Relaxed structures from a DFT study of an O vacancy near the interface of amorphous SiO2 on amorphous InGaZnO4 (model 2)

They can include metastable forms and reference structures, such as a clean host or a free molecule. Learned potentials proposed many of the starting structures, and made any amorphous part.

A reaction's end (Ga20H2In20O149Si35Zn20), relaxed in HSE06:
246
Lattice="11 0 0 0 11 0 0 0 26.7144" pbc="T T T"
In 0.012 9.017 0.131
O 3.561 9.092 0.114
Zn 8.99 1.129 0.23
O 6.895 1.322 0.199
O 7.206 3.839 0.455
Zn 10.649 3.528 0.562
O 6.698 6.724 0.585
O 6.883 9.337 0.819
Zn 5.833 10.932 0.885
O 9.75 10.544 0.997
Ga 2.534 10.572 1.127
Zn 2.691 7.599 1.25
H 9.119 6.213 1.394
H 8.968 5.457 1.506
O 9.809 7.862 1.488
O 9.389 2.464 1.701
Zn 2.223 2.638 1.746
O 3.982 6.293 1.726
O 4.234 0.017 1.814
O 1.527 9.185 1.859
O 0.866 4.092 1.969
O 1.618 0.885 2.162
In 8.492 9.292 2.311
Zn 10.537 0.815 2.459
In 5.771 6.668 2.542
In 7.806 3.354 2.695
Zn 10.756 6.931 2.793
O 3.494 3.375 2.915
O 1.603 6.907 3.059
In 2.923 5.301 3.277
O 6.537 1.959 3.441
O 7.487 7.641 3.352
O 6.717 5.021 3.497
Ga 4.606 10.297 3.491
O 8.94 10.887 3.544
Ga 1.812 8.658 3.731
O 3.676 8.759 3.812
O 6.406 10.179 3.757
In 0.101 3.726 3.886
Zn 4.718 2.368 3.978
O 0.132 1.71 4.209
O 9.082 4.259 4.247
Zn 1.896 0.88 4.329
Ga 8.302 6.116 4.326
Ga 7.353 0.67 4.508
O 4.517 6.256 4.472
O 3.867 0.603 4.551
O 10.012 6.82 4.573
O 0.979 10.03 4.662
O 1.627 4.715 5.114
Zn 6.94 8.712 5.106
Zn 10.099 0.125 5.169
Ga 5.752 5.025 5.245
O 4.566 3.595 5.555
Ga 3.85 7.691 5.574
O 8.661 1.419 5.652
O 7.066 6.581 5.729
O 1.925 7.81 5.657
O 5.19 8.954 6.096
O 8.386 9.617 6.061
Ga 2.793 3.631 6.156
In 0.336 6.349 6.192
O 6.236 0.91 6.278
O 2.32 1.839 6.265
In 9.091 3.28 6.44
O 7.017 4.183 6.413
Ga 1.123 9.503 6.508
In 4.37 0.041 6.563
O 0.015 10.998 6.944
O 4.234 6.656 7.138
O 9.54 5.324 7.198
Zn 7.947 0.412 7.321
Zn 6.192 2.646 7.331
Ga 7.717 5.751 7.31
O 2.736 9.91 7.295
Ga 0.9 1.515 7.444
O 10.902 3.051 7.494
O 10.863 8.327 7.455
Ga 9.023 8.81 7.556
Zn 5.727 7.834 7.688
O 2.891 4.146 7.903
O 8.083 2.292 8.151
O 1.129 6.113 8.247
O 7.89 7.477 8.207
Ga 3.052 5.979 8.386
O 4.417 0.659 8.615
Zn 0.007 4.545 8.743
O 8.395 10.099 8.786
Zn 3.353 2.528 8.889
O 1.677 1.449 9.116
O 5.446 3.05 9.064
O 7.146 5.264 9.061
Ga 0.662 7.827 9.237
O 5.362 8.836 9.216
In 3.489 9.78 9.234
O 2.585 7.779 9.572
Ga 8.602 2.708 9.844
Ga 8.619 6.173 9.829
O 4.166 5.766 9.879
Ga 5.631 4.64 9.964
Zn 9.854 10.566 10.006
O 10.166 7.181 10.095
O 0.525 9.577 10.067
O 9.954 1.505 10.193
O 9.435 4.41 10.206
In 7.029 9.029 10.352
In 5.232 1.35 10.483
Ga 0.682 2.002 10.53
O 1.005 3.823 10.844
O 3.696 2.717 10.869
O 7.369 2.177 11.142
O 3.473 10.662 11.113
Ga 3.677 7.121 11.158
O 7.814 7.16 11.182
O 6.088 10.669 11.384
O 8.726 9.775 11.533
Ga 2.695 3.956 11.673
O 5.93 4.762 11.783
In 1.55 10.146 11.781
Zn 10.519 4.646 11.95
O 5.255 7.873 11.959
O 0.883 1.124 12.12
In 9.608 7.974 12.226
O 2.944 5.721 12.258
O 2.679 8.318 12.29
In 7.662 0.458 12.433
Zn 6.904 3.401 12.718
O 10.756 6.35 12.727
In 6.64 6.44 12.802
In 4.372 9.67 12.775
Zn 1.423 7.091 13.161
O 0.271 9.069 13.32
O 2.544 3.458 13.444
O 6.187 1.819 13.505
O 10.32 3.451 13.627
O 8.05 4.712 13.632
O 8.133 7.571 13.839
O 2.379 10.532 13.832
In 0.948 2.105 13.905
O 8.901 0.624 13.95
In 3.411 5.113 14.273
O 5.475 10.486 14.259
O 5.238 6.208 14.461
Si 1.091 9.869 14.506
Si 9.165 4.052 14.624
Si 5.575 1.002 14.77
O 0.119 0.063 15.043
O 2.105 6.532 15.056
O 4.157 1.653 15.228
Si 9.494 10.895 15.218
Si 8.123 8.053 15.38
O 9.02 9.377 15.419
O 8.363 2.941 15.486
O 3.97 8.247 15.621
Si 5.246 7.259 15.728
O 1.605 2.462 15.754
O 9.867 4.97 15.787
O 6.551 8.17 15.789
O 1.392 8.932 15.778
Si 2.466 7.774 16.042
O 6.564 1.113 16.058
Si 3.13 2.457 16.15
O 3.749 4.063 16.202
Si 7.963 1.768 16.513
O 8.705 7.102 16.528
O 9.128 0.663 16.579
O 5.008 6.29 17.006
Si 9.394 5.78 17.107
Si 4.679 4.762 17.392
O 6.03 3.93 17.46
O 2.471 7.473 17.613
O 3.17 1.949 17.67
O 7.92 2.328 18.023
O 8.355 4.953 18.029
O 10.568 6.229 18.127
O 0.746 0.8 18.42
Si 7.341 3.767 18.401
Si 2.031 1.769 18.788
O 3.906 4.698 18.784
Si 2.556 7.899 19.165
O 1.425 3.191 19.258
O 9.87 9.788 19.255
O 2.958 9.44 19.41
Si 10.854 0.063 19.564
Si 10.848 6.551 19.693
O 1.143 7.498 19.811
O 6.945 3.759 19.945
O 3.67 7.035 19.922
O 2.898 1.06 19.962
Si 3.818 5.469 20.209
O 9.916 1.134 20.362
O 9.695 7.441 20.417
O 0.072 5.128 20.457
Si 2.556 10.579 20.498
Si 1.232 4.006 20.639
Si 9.301 8.998 20.594
O 0.96 10.511 20.625
O 2.591 4.805 21.007
O 5.158 5.357 21.049
O 7.713 9.053 20.962
Si 6.456 4.463 21.299
O 7.63 5.463 21.746
Si 9.402 0.586 21.805
O 0.975 2.893 21.784
O 9.83 9.977 21.837
O 3.213 10.409 21.934
O 7.788 0.519 21.952
Si 7.268 9.987 22.24
O 6.013 3.317 22.336
O 5.679 9.867 22.323
O 10.039 1.53 22.94
Si 4.412 10.609 22.972
Si 8.319 5.872 23.134
O 4.838 1.138 23.243
Si 0.459 2.279 23.177
O 8.908 7.383 23.224
O 9.663 4.974 23.269
Si 5.32 2.628 23.595
O 7.858 9.641 23.725
O 1.365 1.224 24.021
O 3.978 3.372 24.17
O 0.463 3.497 24.228
O 7.288 5.541 24.309
O 0.892 6.025 24.333
Si 8.905 8.563 24.34
Si 10.738 4.902 24.446
O 3.938 9.946 24.355
O 6.433 2.672 24.783
O 3.188 7.389 24.776
O 10.285 9.082 24.909
Si 4.009 8.677 25.346
Si 2.054 6.402 25.399
O 5.587 8.287 25.415
Si 1.185 1.28 25.651
Si 3.443 3.525 25.689
O 8.16 7.885 25.667
O 9.996 4.883 25.916
O 2.78 4.987 25.873
O 10.756 1.836 26.173
O 2.338 2.397 26.206
In 7.978 5.483 26.172
O 1.525 10.831 26.274
Si 6.286 2.746 26.392
Si 6.767 8.119 26.472
O 1.33 7.175 26.613
O 4.715 3.133 26.659

A reaction's end (Ga20H2In20O149Si35Zn20), relaxed in HSE06:
246
Lattice="11 0 0 0 11 0 0 0 26.7144" pbc="T T T"
O 6.944 1.288 0.091
In 10.989 9.009 0.148
O 3.559 9.076 0.124
Zn 9.017 1.202 0.249
O 7.138 3.766 0.472
Zn 10.868 3.554 0.587
O 6.608 6.792 0.656
O 6.838 9.36 0.927
Zn 5.862 10.984 0.876
O 9.754 10.594 1.024
Ga 2.556 10.521 1.098
Zn 2.663 7.574 1.234
O 9.829 7.896 1.526
H 8.625 5.3 1.685
O 3.963 6.293 1.724
O 4.247 0.043 1.791
Zn 2.545 2.48 1.759
O 9.533 2.548 1.778
O 1.52 9.165 1.84
O 1.256 3.93 1.927
O 1.687 0.835 2.189
In 8.514 9.281 2.31
Zn 10.598 0.82 2.421
In 7.857 3.539 2.584
H 10.363 5.137 2.577
In 5.747 6.669 2.573
Zn 10.671 6.709 2.713
O 3.695 3.373 2.958
In 2.836 5.225 3.128
O 1.554 6.892 3.083
O 6.665 2.076 3.428
O 7.448 7.681 3.43
Ga 4.588 10.331 3.476
O 6.728 5.085 3.608
O 8.966 10.867 3.567
In 0.009 3.75 3.66
Ga 1.749 8.647 3.68
O 3.628 8.803 3.806
O 6.384 10.264 3.778
Zn 4.865 2.396 4.076
O 0.152 1.772 4.181
Zn 1.911 0.909 4.306
Ga 7.423 0.722 4.426
O 9.056 4.226 4.445
Ga 8.277 6.141 4.388
O 4.462 6.257 4.447
O 3.883 0.648 4.548
O 0.985 10.045 4.647
O 9.947 6.905 4.652
Zn 10.151 0.194 5.135
O 1.506 4.681 5.072
Zn 6.91 8.771 5.088
Ga 5.698 5.08 5.296
Ga 3.801 7.698 5.505
O 4.533 3.636 5.623
O 8.662 1.393 5.671
O 1.882 7.812 5.661
O 7.005 6.629 5.827
Ga 2.724 3.655 6.113
In 0.304 6.369 6.141
O 5.138 8.969 6.059
O 8.303 9.627 6.13
O 6.199 0.972 6.282
O 2.3 1.854 6.25
In 9.038 3.285 6.408
In 4.362 0.058 6.544
O 6.977 4.219 6.457
Ga 1.124 9.516 6.486
O 0.016 0.01 6.921
O 4.186 6.651 7.089
O 9.539 5.331 7.192
Zn 7.904 0.405 7.294
Zn 6.163 2.668 7.334
Ga 7.715 5.759 7.341
O 2.732 9.927 7.286
Ga 0.879 1.537 7.423
O 10.858 3.052 7.448
O 10.863 8.362 7.462
Zn 5.66 7.834 7.611
Ga 9.032 8.831 7.572
O 2.826 4.157 7.874
O 8.063 2.299 8.149
O 1.099 6.128 8.176
O 8.014 7.451 8.286
Ga 3.018 5.983 8.353
O 4.411 0.656 8.611
Zn 10.946 4.57 8.661
O 8.396 10.116 8.807
Zn 3.334 2.554 8.87
O 1.658 1.485 9.092
O 5.41 3.072 9.06
O 7.142 5.282 9.086
Ga 0.659 7.848 9.217
O 5.393 8.813 9.167
In 3.513 9.767 9.212
O 2.575 7.776 9.532
Ga 8.601 2.721 9.831
O 4.143 5.768 9.847
Ga 8.642 6.218 9.817
Ga 5.623 4.659 9.958
Zn 9.852 10.591 10.025
O 10.23 7.158 10.14
O 0.523 9.597 10.06
O 9.957 1.529 10.201
O 9.449 4.429 10.165
In 7.05 9.038 10.325
In 5.233 1.361 10.462
Ga 0.69 2.016 10.532
O 3.674 2.689 10.86
O 1.015 3.826 10.87
O 7.359 2.192 11.127
Ga 3.676 7.105 11.147
O 3.483 10.629 11.095
O 7.836 7.182 11.183
O 6.1 10.679 11.345
O 8.731 9.783 11.543
Ga 2.707 3.943 11.681
O 5.908 4.775 11.777
In 1.558 10.14 11.773
Zn 10.53 4.676 11.922
O 5.256 7.874 11.933
O 0.913 1.125 12.115
In 9.625 7.984 12.242
O 2.964 5.708 12.259
O 2.674 8.296 12.261
In 7.649 0.463 12.439
Zn 6.901 3.413 12.702
O 10.757 6.35 12.76
In 6.658 6.451 12.788
In 4.375 9.656 12.774
Zn 1.44 7.069 13.167
O 0.288 9.068 13.317
O 2.579 3.444 13.45
O 6.182 1.834 13.5
O 10.325 3.48 13.616
O 8.063 4.745 13.57
O 8.144 7.591 13.835
O 2.42 10.488 13.817
O 8.976 0.708 13.879
In 0.94 2.131 13.893
O 5.545 10.481 14.217
In 3.449 5.096 14.277
O 5.266 6.207 14.441
Si 1.119 9.856 14.503
Si 9.159 4.093 14.594
Si 5.594 0.994 14.765
O 0.153 0.062 15.024
O 2.144 6.518 15.053
O 4.152 1.575 15.233
Si 9.516 10.966 15.169
O 8.306 3.004 15.438
Si 8.151 8.099 15.369
O 8.961 9.478 15.356
O 4.011 8.219 15.641
O 1.62 2.461 15.736
Si 5.285 7.225 15.735
O 9.847 5.003 15.765
O 6.588 8.135 15.817
O 1.428 8.917 15.771
O 6.586 1.139 16.051
Si 3.143 2.419 16.144
Si 2.5 7.756 16.051
O 3.826 4.002 16.172
O 9.168 0.76 16.519
Si 7.974 1.837 16.496
O 8.85 7.216 16.504
O 5.077 6.216 16.983
Si 9.378 5.819 17.087
Si 4.634 4.734 17.433
O 2.506 7.443 17.617
O 3.152 1.929 17.668
O 5.907 3.861 17.794
O 8.208 5.053 17.894
O 7.963 2.406 18.001
O 10.525 6.145 18.174
O 0.734 0.765 18.421
Si 7.371 3.813 18.486
O 3.656 4.799 18.685
Si 2.014 1.74 18.791
Si 2.547 7.878 19.173
O 1.411 3.159 19.268
O 9.859 9.745 19.269
O 2.947 9.423 19.379
Si 10.842 0.025 19.571
Si 10.839 6.513 19.726
O 1.113 7.492 19.776
O 2.893 1.032 19.956
O 3.627 7.03 20.001
O 7.302 3.84 20.085
Si 3.785 5.444 20.171
O 9.904 1.102 20.354
O 0.115 5.109 20.501
O 9.69 7.401 20.456
Si 2.551 10.548 20.485
Si 9.296 8.964 20.621
O 0.957 10.478 20.623
Si 1.255 3.962 20.663
O 5.237 5.263 20.774
O 2.638 4.728 21.041
O 7.711 9.01 20.997
Si 6.489 4.446 21.344
Si 9.382 0.567 21.801
O 0.984 2.828 21.779
O 9.828 9.962 21.843
O 7.766 0.49 21.932
O 3.221 10.343 21.906
O 7.423 5.47 22.131
O 5.888 3.254 22.241
Si 7.267 9.959 22.267
O 5.68 9.814 22.364
O 10.009 1.525 22.93
Si 4.392 10.555 22.972
O 4.792 1.088 23.233
Si 0.445 2.24 23.176
O 9.656 4.961 23.363
Si 8.29 5.839 23.435
O 8.854 7.362 23.375
Si 5.266 2.586 23.549
O 7.881 9.671 23.749
O 1.32 1.156 24.017
O 3.933 3.34 24.127
O 0.498 3.465 24.209
O 0.961 5.992 24.285
O 3.877 9.908 24.347
Si 8.895 8.594 24.426
Si 10.797 4.879 24.48
O 6.402 2.665 24.707
O 7.483 5.533 24.767
O 3.254 7.334 24.811
O 10.31 9.107 24.925
Si 2.083 6.363 25.391
O 5.615 8.373 25.432
Si 4.021 8.662 25.357
Si 1.172 1.238 25.646
Si 3.426 3.472 25.655
O 8.181 8.041 25.808
O 2.782 4.935 25.879
O 10.204 4.877 26.002
O 10.774 1.836 26.198
O 2.35 2.325 26.177
Si 6.287 2.719 26.322
O 1.503 10.795 26.288
Si 6.748 8.162 26.538
O 4.695 3.033 26.61
In 8.218 5.535 26.647
O 1.338 7.144 26.589

A reaction's end (Ga20In20O149Si35Zn20), relaxed in HSE06:
244
Lattice="11 0 0 0 11 0 0 0 26.7144" pbc="T T T"
O 6.958 1.448 0.146
O 3.516 9.048 0.126
In 10.984 9.004 0.057
Zn 9.016 1.126 0.209
In 8.458 5.77 0.199
Zn 10.722 3.477 0.597
O 7.236 3.945 0.583
O 6.728 6.903 0.738
Zn 5.867 0.146 0.944
O 6.781 9.466 0.913
O 9.74 10.514 0.985
Ga 2.53 10.516 1.102
Zn 2.666 7.56 1.223
O 9.716 7.753 1.287
O 9.478 2.404 1.742
Zn 2.334 2.559 1.727
O 3.964 6.247 1.702
O 4.217 0.021 1.798
O 1.431 9.166 1.801
O 0.977 4.069 2.016
O 1.621 0.848 2.151
In 8.48 9.218 2.252
Zn 10.546 0.734 2.432
Zn 10.705 6.517 2.375
In 7.834 3.36 2.611
In 5.731 6.648 2.575
O 1.499 6.837 2.932
O 3.493 3.335 2.988
In 2.858 5.265 3.201
O 6.56 1.959 3.39
O 7.469 7.629 3.431
Ga 4.552 10.261 3.473
O 8.915 10.8 3.526
O 6.745 5.053 3.607
Ga 1.631 8.591 3.635
Ga 8.536 5.963 3.682
O 3.523 8.759 3.718
In 0.1 3.616 3.827
O 6.343 10.162 3.787
Zn 4.775 2.389 4.043
O 0.142 1.641 4.217
Zn 1.902 0.823 4.272
O 9.144 4.051 4.292
Ga 7.34 0.629 4.444
O 4.44 6.265 4.415
O 10.072 6.708 4.413
O 3.848 0.611 4.518
O 0.911 10.01 4.614
Zn 10.075 0.095 5.138
O 1.546 4.659 5.081
Zn 6.884 8.65 5.122
Ga 5.74 5.146 5.312
Ga 3.711 7.716 5.458
O 1.784 7.792 5.542
O 8.612 1.341 5.632
O 4.564 3.665 5.598
O 5.019 9.004 5.981
Ga 2.767 3.639 6.141
In 0.249 6.361 6.114
O 6.618 6.719 6.138
O 8.298 9.569 6.105
O 6.165 0.956 6.256
O 2.332 1.835 6.264
In 9.012 3.242 6.364
O 7.054 4.218 6.381
In 4.316 0.048 6.529
Ga 1.092 9.496 6.465
O 10.992 10.989 6.911
O 3.935 6.69 7.041
O 9.544 5.3 7.062
Zn 7.859 0.39 7.293
Zn 6.154 2.697 7.268
Ga 7.736 5.79 7.304
O 2.686 9.898 7.28
Ga 0.876 1.508 7.404
O 10.851 3.023 7.371
O 10.869 8.344 7.448
Zn 5.536 7.733 7.506
Ga 9.045 8.84 7.577
O 2.8 4.131 7.899
O 8.045 2.279 8.123
O 1.037 6.104 8.173
O 8.222 7.383 8.324
Ga 2.941 5.965 8.375
O 4.403 0.623 8.599
Zn 10.91 4.535 8.589
O 8.364 10.114 8.789
Zn 3.317 2.522 8.882
O 5.399 3.081 9.002
O 1.631 1.481 9.085
O 7.168 5.267 9.051
O 5.412 8.746 9.063
Ga 0.637 7.829 9.234
In 3.536 9.711 9.184
O 2.543 7.748 9.557
Ga 8.595 2.704 9.804
O 4.145 5.769 9.819
Ga 8.68 6.197 9.814
Ga 5.637 4.668 9.913
Zn 9.81 10.581 10.036
O 9.478 4.399 10.122
O 0.475 9.578 10.059
O 9.948 1.516 10.185
O 10.293 7.09 10.235
In 7.014 8.985 10.306
In 5.286 1.369 10.402
Ga 0.677 1.997 10.542
O 3.704 2.651 10.856
O 1.04 3.789 10.916
O 7.35 2.167 11.098
O 3.459 10.56 11.066
Ga 3.668 7.079 11.151
O 7.845 7.153 11.172
O 6.081 10.659 11.295
O 8.698 9.751 11.534
Ga 2.743 3.899 11.697
O 5.93 4.766 11.738
In 1.544 10.107 11.754
Zn 10.572 4.682 11.917
O 5.265 7.875 11.888
O 0.909 1.099 12.119
In 9.631 7.96 12.244
O 2.986 5.673 12.26
O 2.675 8.258 12.291
In 7.609 0.415 12.443
Zn 6.92 3.406 12.672
O 10.75 6.322 12.835
In 6.665 6.438 12.771
In 4.363 9.648 12.761
Zn 1.434 7.052 13.198
O 0.282 9.065 13.31
O 6.197 1.845 13.495
O 2.623 3.416 13.469
O 10.336 3.458 13.625
O 8.074 4.729 13.565
O 8.143 7.59 13.832
O 2.421 10.482 13.805
O 8.94 0.681 13.881
In 0.959 2.119 13.896
O 5.58 10.491 14.17
In 3.462 5.095 14.285
O 5.275 6.225 14.421
Si 1.116 9.856 14.491
Si 9.173 4.087 14.596
Si 5.615 0.997 14.754
O 0.148 0.066 15.01
O 2.166 6.51 15.094
O 4.166 1.553 15.23
Si 9.509 10.963 15.171
Si 8.156 8.095 15.367
O 8.985 9.464 15.375
O 8.316 3.017 15.466
O 4.022 8.239 15.618
O 1.65 2.462 15.741
Si 5.294 7.242 15.716
O 9.867 5.004 15.764
O 6.591 8.159 15.805
O 1.428 8.916 15.76
O 6.593 1.144 16.051
Si 3.176 2.422 16.138
Si 2.519 7.776 16.061
O 3.885 3.996 16.171
O 9.17 0.765 16.522
Si 7.976 1.846 16.515
O 8.823 7.192 16.507
O 5.091 6.231 16.962
Si 9.408 5.819 17.089
Si 4.664 4.752 17.439
O 2.558 7.527 17.639
O 3.196 1.958 17.67
O 5.942 3.916 17.863
O 8.287 5.034 17.944
O 7.949 2.403 18.031
O 10.573 6.192 18.147
O 0.787 0.783 18.405
Si 7.41 3.826 18.544
O 3.666 4.834 18.676
Si 2.051 1.774 18.785
Si 2.594 7.921 19.206
O 9.909 9.779 19.24
O 1.428 3.184 19.264
O 3.015 9.454 19.468
Si 10.892 0.055 19.556
Si 10.871 6.553 19.705
O 1.149 7.528 19.784
O 2.928 1.082 19.96
O 3.667 7.047 20.018
O 7.363 3.887 20.153
Si 3.812 5.458 20.171
O 9.955 1.14 20.33
O 9.707 7.436 20.422
O 0.136 5.146 20.483
Si 2.591 10.613 20.526
Si 9.315 8.999 20.578
O 0.994 10.522 20.629
Si 1.271 3.997 20.654
O 5.259 5.248 20.78
O 7.723 9.066 20.931
O 2.656 4.753 21.037
Si 6.491 4.44 21.406
Si 9.416 0.597 21.765
O 0.996 2.878 21.785
O 9.843 9.989 21.806
O 7.796 0.55 21.854
O 3.233 10.507 21.974
O 5.868 3.212 22.247
Si 7.274 10.027 22.19
O 7.314 5.434 22.342
O 5.684 9.89 22.295
O 10.053 1.517 22.921
Si 4.439 10.608 23.017
Si 0.469 2.268 23.174
O 4.919 1.088 23.432
O 9.618 5 23.421
O 8.776 7.406 23.376
Si 5.324 2.626 23.629
Si 8.257 5.877 23.579
O 7.884 9.761 23.675
O 1.391 1.224 24.02
O 3.963 3.354 24.18
O 0.463 3.475 24.227
O 0.947 5.998 24.271
Si 8.871 8.676 24.375
O 3.917 9.893 24.353
Si 10.782 4.894 24.505
O 6.472 2.86 24.763
O 3.218 7.347 24.782
O 10.322 9.14 24.832
O 7.625 5.659 25.017
Si 2.062 6.377 25.376
Si 4.002 8.648 25.362
O 5.578 8.297 25.458
Si 1.22 1.269 25.645
Si 3.469 3.53 25.706
O 8.155 8.257 25.788
O 2.771 4.969 25.896
O 10.263 4.901 26.059
O 10.796 1.811 26.188
O 2.382 2.377 26.243
O 1.553 10.817 26.252
Si 6.369 2.921 26.384
Si 6.741 8.244 26.542
O 1.313 7.152 26.576
O 4.763 3.193 26.665
